Relaxed structures from a DFT study of C2H5 adsorbed on Co/Si-terminated CoSi2(110)

They can include metastable forms and reference structures, such as a clean host or a free molecule. Learned potentials proposed many of the starting structures, and made any amorphous part.

A slab (C2Co30H5Si60), relaxed in rev-vdW-DF2 with the first 54 atoms held:
97
Lattice="11.3475 0 0 -3.7825 10.6985 0 0 0 25" pbc="T T F"
Co 0 0 6
Si 6.935 0.446 6
Si 9.456 1.337 6
Co 5.043 1.783 6
Si 0.63 2.229 6
Si 3.152 3.12 6
Co -1.261 3.566 6
Si 5.674 4.012 6
Si 8.195 4.904 6
Co 3.783 5.349 6
Si -0.63 5.795 6
Si 1.891 6.687 6
Co -2.522 7.132 6
Si 4.413 7.578 6
Si 6.935 8.47 6
Co 2.522 8.915 6
Si -1.891 9.361 6
Si 0.63 10.253 6
Si 1.261 0.446 7.891
Co 8.195 0.892 7.891
Si 3.783 1.337 7.891
Si 6.304 2.229 7.891
Co 1.891 2.675 7.891
Si 8.826 3.12 7.891
Si 0 4.012 7.891
Co 6.935 4.458 7.891
Si 2.522 4.904 7.891
Si 5.043 5.795 7.891
Co 0.63 6.241 7.891
Si 7.565 6.687 7.891
Si -1.261 7.578 7.891
Co 5.674 8.024 7.891
Si 1.261 8.47 7.891
Si 3.782 9.361 7.891
Co -0.63 9.807 7.891
Si 6.304 10.253 7.891
Co 0 0 9.783
Si 6.935 0.446 9.783
Si 9.456 1.337 9.783
Co 5.043 1.783 9.783
Si 0.63 2.229 9.783
Si 3.152 3.12 9.783
Co -1.261 3.566 9.783
Si 5.674 4.012 9.783
Si 8.195 4.904 9.783
Co 3.783 5.349 9.783
Si -0.63 5.795 9.783
Si 1.891 6.687 9.783
Co -2.522 7.132 9.783
Si 4.413 7.578 9.783
Si 6.935 8.47 9.783
Co 2.522 8.915 9.783
Si -1.891 9.361 9.783
Si 0.63 10.253 9.783
Co 8.182 0.899 11.626
Co 6.923 4.464 11.622
Co 0.632 6.244 11.602
Co 5.701 8.011 11.622
Si 1.254 0.475 11.669
Si 3.782 1.346 11.683
Si 6.29 2.238 11.693
Co 1.893 2.695 11.654
Si 8.823 3.135 11.694
Si -0.019 4.013 11.693
Si 2.533 4.929 11.707
Si 5.028 5.799 11.701
Si 7.605 6.678 11.738
Si -1.282 7.558 11.732
Si 1.285 8.452 11.698
Si 3.798 9.349 11.685
Co -0.648 9.791 11.744
Si 6.286 10.245 11.662
Si 0.757 10.293 13.444
Co 11.305 0 13.492
Si 9.436 1.36 13.529
Si 0.583 2.216 13.52
Si 3.168 3.139 13.518
Si -0.515 5.758 13.522
Si 6.968 0.452 13.551
Co 5.052 1.807 13.561
Co 10.056 3.597 13.572
Si 5.687 4.053 13.555
Si 8.097 4.855 13.568
Co 3.778 5.388 13.576
Si 1.831 6.67 13.572
Si 4.506 7.601 13.564
Si 6.916 8.441 13.563
Co 2.572 8.891 13.56
Si -1.986 9.333 13.565
Co 8.856 7.014 13.658
C -1.567 8.51 15.273
H -1.957 7.431 15.364
H -0.477 8.395 15.382
H -3.277 9.371 16.335
C -2.187 9.269 16.453
H -1.764 10.282 16.524
H -1.993 8.745 17.401

A slab (C2Co30H5Si60), relaxed in rev-vdW-DF2 with the first 54 atoms held:
97
Lattice="11.3475 0 0 -3.7825 10.6985 0 0 0 25" pbc="T T F"
Co 0 0 6
Si 6.935 0.446 6
Si 9.456 1.337 6
Co 5.043 1.783 6
Si 0.63 2.229 6
Si 3.152 3.12 6
Co -1.261 3.566 6
Si 5.674 4.012 6
Si 8.195 4.904 6
Co 3.783 5.349 6
Si -0.63 5.795 6
Si 1.891 6.687 6
Co -2.522 7.132 6
Si 4.413 7.578 6
Si 6.935 8.47 6
Co 2.522 8.915 6
Si -1.891 9.361 6
Si 0.63 10.253 6
Si 1.261 0.446 7.891
Co 8.195 0.892 7.891
Si 3.783 1.337 7.891
Si 6.304 2.229 7.891
Co 1.891 2.675 7.891
Si 8.826 3.12 7.891
Si 0 4.012 7.891
Co 6.935 4.458 7.891
Si 2.522 4.904 7.891
Si 5.043 5.795 7.891
Co 0.63 6.241 7.891
Si 7.565 6.687 7.891
Si -1.261 7.578 7.891
Co 5.674 8.024 7.891
Si 1.261 8.47 7.891
Si 3.782 9.361 7.891
Co -0.63 9.807 7.891
Si 6.304 10.253 7.891
Co 0 0 9.783
Si 6.935 0.446 9.783
Si 9.456 1.337 9.783
Co 5.043 1.783 9.783
Si 0.63 2.229 9.783
Si 3.152 3.12 9.783
Co -1.261 3.566 9.783
Si 5.674 4.012 9.783
Si 8.195 4.904 9.783
Co 3.783 5.349 9.783
Si -0.63 5.795 9.783
Si 1.891 6.687 9.783
Co -2.522 7.132 9.783
Si 4.413 7.578 9.783
Si 6.935 8.47 9.783
Co 2.522 8.915 9.783
Si -1.891 9.361 9.783
Si 0.63 10.253 9.783
Co 1.875 2.665 11.64
Si 0.018 4.022 11.649
Co 0.62 6.25 11.629
Co 5.656 8.003 11.596
Co -0.597 9.813 11.598
Si 1.291 0.425 11.672
Si 3.792 1.347 11.692
Si 6.31 2.257 11.677
Si 8.834 3.129 11.711
Co 6.948 4.484 11.657
Si 2.516 4.904 11.695
Si 5.015 5.784 11.711
Si 7.567 6.72 11.702
Si -1.269 7.604 11.689
Si 1.274 8.469 11.691
Si 3.787 9.341 11.684
Si 6.317 10.221 11.728
Co 8.231 0.898 11.758
Si 6.795 0.402 13.405
Si 3.1 3.112 13.541
Co -1.187 3.629 13.486
Si 5.666 4.023 13.509
Si 8.271 4.995 13.526
Si 1.836 6.653 13.55
Co 2.517 8.884 13.543
Co -3.629 10.483 13.524
Si 9.604 1.303 13.648
Co 5.028 1.811 13.552
Si 0.629 2.118 13.553
Co 3.748 5.338 13.582
Si -0.672 5.893 13.563
Co -2.56 7.311 13.569
Si 4.427 7.58 13.557
Si 6.737 8.386 13.61
Si -1.619 9.412 13.639
Si 0.624 10.246 13.585
H 8.607 0.027 15.548
C 9.055 1.034 15.48
H 8.253 1.762 15.695
H 10.98 0.416 16.317
H -0.678 2.159 16.448
C 10.194 1.167 16.496
H 9.816 1.021 17.52

A slab (C2Co30H5Si60), relaxed in rev-vdW-DF2 with the first 54 atoms held:
97
Lattice="11.3475 0 0 -3.7825 10.6985 0 0 0 25" pbc="T T F"
Co 0 0 6
Si 6.935 0.446 6
Si 9.456 1.337 6
Co 5.043 1.783 6
Si 0.63 2.229 6
Si 3.152 3.12 6
Co -1.261 3.566 6
Si 5.674 4.012 6
Si 8.195 4.904 6
Co 3.783 5.349 6
Si -0.63 5.795 6
Si 1.891 6.687 6
Co -2.522 7.132 6
Si 4.413 7.578 6
Si 6.935 8.47 6
Co 2.522 8.915 6
Si -1.891 9.361 6
Si 0.63 10.253 6
Si 1.261 0.446 7.891
Co 8.195 0.892 7.891
Si 3.783 1.337 7.891
Si 6.304 2.229 7.891
Co 1.891 2.675 7.891
Si 8.826 3.12 7.891
Si 0 4.012 7.891
Co 6.935 4.458 7.891
Si 2.522 4.904 7.891
Si 5.043 5.795 7.891
Co 0.63 6.241 7.891
Si 7.565 6.687 7.891
Si -1.261 7.578 7.891
Co 5.674 8.024 7.891
Si 1.261 8.47 7.891
Si 3.782 9.361 7.891
Co -0.63 9.807 7.891
Si 6.304 10.253 7.891
Co 0 0 9.783
Si 6.935 0.446 9.783
Si 9.456 1.337 9.783
Co 5.043 1.783 9.783
Si 0.63 2.229 9.783
Si 3.152 3.12 9.783
Co -1.261 3.566 9.783
Si 5.674 4.012 9.783
Si 8.195 4.904 9.783
Co 3.783 5.349 9.783
Si -0.63 5.795 9.783
Si 1.891 6.687 9.783
Co -2.522 7.132 9.783
Si 4.413 7.578 9.783
Si 6.935 8.47 9.783
Co 2.522 8.915 9.783
Si -1.891 9.361 9.783
Si 0.63 10.253 9.783
Co 1.891 2.693 11.628
Co 0.599 6.224 11.598
Co 5.695 8.032 11.595
Co -0.606 9.802 11.631
Si 1.284 0.449 11.681
Si 3.762 1.329 11.652
Si 6.295 2.23 11.71
Si 8.8 3.128 11.676
Si -0.022 4.002 11.698
Co 6.911 4.469 11.66
Si 2.505 4.931 11.687
Si 5.021 5.825 11.7
Si 7.576 6.701 11.704
Si -1.279 7.578 11.703
Si 1.254 8.432 11.674
Si 3.785 9.332 11.729
Si 6.335 10.24 11.693
Co 8.165 0.868 11.756
Si 9.609 1.366 13.397
Co 4.952 1.783 13.486
Si 5.544 4.043 13.519
Si 8.194 4.913 13.521
Co 2.536 8.624 13.524
Si 6.834 0.313 13.648
Si 0.681 2.254 13.564
Si 3.126 3.226 13.553
Co 10.073 3.568 13.551
Co 3.689 5.524 13.565
Si -0.65 5.807 13.561
Co 8.815 7.158 13.57
Si 4.623 7.644 13.608
Si 6.914 8.481 13.558
Si -1.787 9.373 13.567
Si 0.69 10.152 13.578
Co -3.704 10.695 13.554
Si 1.624 6.538 13.66
C 7.395 0.3 15.497
H 4.637 10.592 15.55
H 7.926 2.406 15.799
H 2.96 10.242 15.969
C 7.28 1.632 16.243
H 6.248 2.018 16.22
H 7.572 1.511 17.298

A slab (C2Co30H5Si60), relaxed in rev-vdW-DF2 with the first 54 atoms held:
97
Lattice="11.3475 0 0 -3.7825 10.6985 0 0 0 25" pbc="T T F"
Co 0 0 6
Si 6.935 0.446 6
Si 9.456 1.337 6
Co 5.043 1.783 6
Si 0.63 2.229 6
Si 3.152 3.12 6
Co -1.261 3.566 6
Si 5.674 4.012 6
Si 8.195 4.904 6
Co 3.783 5.349 6
Si -0.63 5.795 6
Si 1.891 6.687 6
Co -2.522 7.132 6
Si 4.413 7.578 6
Si 6.935 8.47 6
Co 2.522 8.915 6
Si -1.891 9.361 6
Si 0.63 10.253 6
Si 1.261 0.446 7.891
Co 8.195 0.892 7.891
Si 3.783 1.337 7.891
Si 6.304 2.229 7.891
Co 1.891 2.675 7.891
Si 8.826 3.12 7.891
Si 0 4.012 7.891
Co 6.935 4.458 7.891
Si 2.522 4.904 7.891
Si 5.043 5.795 7.891
Co 0.63 6.241 7.891
Si 7.565 6.687 7.891
Si -1.261 7.578 7.891
Co 5.674 8.024 7.891
Si 1.261 8.47 7.891
Si 3.782 9.361 7.891
Co -0.63 9.807 7.891
Si 6.304 10.253 7.891
Co 0 0 9.783
Si 6.935 0.446 9.783
Si 9.456 1.337 9.783
Co 5.043 1.783 9.783
Si 0.63 2.229 9.783
Si 3.152 3.12 9.783
Co -1.261 3.566 9.783
Si 5.674 4.012 9.783
Si 8.195 4.904 9.783
Co 3.783 5.349 9.783
Si -0.63 5.795 9.783
Si 1.891 6.687 9.783
Co -2.522 7.132 9.783
Si 4.413 7.578 9.783
Si 6.935 8.47 9.783
Co 2.522 8.915 9.783
Si -1.891 9.361 9.783
Si 0.63 10.253 9.783
Co 1.89 2.669 11.621
Co 6.937 4.463 11.607
Co 0.63 6.232 11.624
Co -0.621 9.826 11.625
Si 1.259 0.443 11.689
Si 3.808 1.363 11.736
Si 6.274 2.236 11.739
Si 8.827 3.142 11.692
Si 0 4.005 11.688
Si 2.533 4.898 11.697
Si 5.03 5.783 11.693
Si 7.594 6.683 11.704
Si -1.26 7.588 11.686
Co 5.686 8.009 11.657
Si 1.245 8.461 11.66
Si 3.791 9.335 11.671
Si 6.309 10.244 11.681
Co 8.16 0.889 11.754
Si 9.579 1.366 13.44
Si 5.738 4.107 13.53
Si 8.168 4.903 13.547
Si -0.585 5.82 13.54
Si 1.884 6.649 13.543
Si 4.366 7.562 13.516
Si 6.966 8.477 13.505
Co 2.49 8.883 13.493
Si 0.604 10.25 13.54
Si 6.855 0.404 13.603
Si 0.668 2.252 13.57
Si 3.065 3.1 13.559
Co -1.244 3.594 13.552
Co 3.785 5.315 13.575
Co -2.49 7.135 13.567
Si -1.832 9.366 13.556
Co -3.75 10.692 13.555
Co 5.003 1.881 13.661
C 6.501 1.153 15.371
H 5.526 1.772 15.399
H 7.84 2.865 15.643
H 6.189 0.252 15.924
C 7.546 1.94 16.157
H 8.454 1.337 16.308
H 7.153 2.215 17.149

A slab (C2Co30H5Si60), relaxed in rev-vdW-DF2 with the first 54 atoms held:
97
Lattice="11.3475 0 0 -3.7825 10.6985 0 0 0 25" pbc="T T F"
Co 0 0 6
Si 6.935 0.446 6
Si 9.456 1.337 6
Co 5.043 1.783 6
Si 0.63 2.229 6
Si 3.152 3.12 6
Co -1.261 3.566 6
Si 5.674 4.012 6
Si 8.195 4.904 6
Co 3.783 5.349 6
Si -0.63 5.795 6
Si 1.891 6.687 6
Co -2.522 7.132 6
Si 4.413 7.578 6
Si 6.935 8.47 6
Co 2.522 8.915 6
Si -1.891 9.361 6
Si 0.63 10.253 6
Si 1.261 0.446 7.891
Co 8.195 0.892 7.891
Si 3.783 1.337 7.891
Si 6.304 2.229 7.891
Co 1.891 2.675 7.891
Si 8.826 3.12 7.891
Si 0 4.012 7.891
Co 6.935 4.458 7.891
Si 2.522 4.904 7.891
Si 5.043 5.795 7.891
Co 0.63 6.241 7.891
Si 7.565 6.687 7.891
Si -1.261 7.578 7.891
Co 5.674 8.024 7.891
Si 1.261 8.47 7.891
Si 3.782 9.361 7.891
Co -0.63 9.807 7.891
Si 6.304 10.253 7.891
Co 0 0 9.783
Si 6.935 0.446 9.783
Si 9.456 1.337 9.783
Co 5.043 1.783 9.783
Si 0.63 2.229 9.783
Si 3.152 3.12 9.783
Co -1.261 3.566 9.783
Si 5.674 4.012 9.783
Si 8.195 4.904 9.783
Co 3.783 5.349 9.783
Si -0.63 5.795 9.783
Si 1.891 6.687 9.783
Co -2.522 7.132 9.783
Si 4.413 7.578 9.783
Si 6.935 8.47 9.783
Co 2.522 8.915 9.783
Si -1.891 9.361 9.783
Si 0.63 10.253 9.783
Si 1.279 0.457 11.648
Co 1.881 2.685 11.63
Co 6.917 4.438 11.596
Co 0.663 6.248 11.598
Co -0.647 9.798 11.641
Co 8.208 0.918 11.656
Si 3.777 1.338 11.695
Si 6.276 2.219 11.711
Si 8.827 3.154 11.703
Si -0.008 4.038 11.689
Si 2.534 4.904 11.691
Si 5.048 5.775 11.683
Si 7.578 6.656 11.727
Si -1.231 7.558 11.673
Si 1.27 8.479 11.692
Si 3.788 9.39 11.677
Si 6.312 10.261 11.712
Co 5.708 8.031 11.758
Si 4.273 7.535 13.404
Co 0.074 0.066 13.486
Si 6.929 0.457 13.509
Si 9.53 1.429 13.526
Si 3.098 3.088 13.549
Co 3.777 5.319 13.543
Co -2.372 6.92 13.524
Si 0.579 10.245 13.54
Co 5.009 1.772 13.582
Si 0.587 2.329 13.562
Co -1.3 3.745 13.569
Si 5.687 4.015 13.557
Si 7.998 4.823 13.611
Si -0.362 5.847 13.637
Si 1.884 6.68 13.585
Si 7.08 8.438 13.648
Co 2.506 8.944 13.552
Si -1.895 9.252 13.553
C 6.52 8.191 15.48
H 6.083 7.179 15.561
H 5.707 8.913 15.676
H 8.448 7.618 16.341
H -3.242 9.357 16.443
C 7.648 8.357 16.503
H 7.264 8.22 17.526
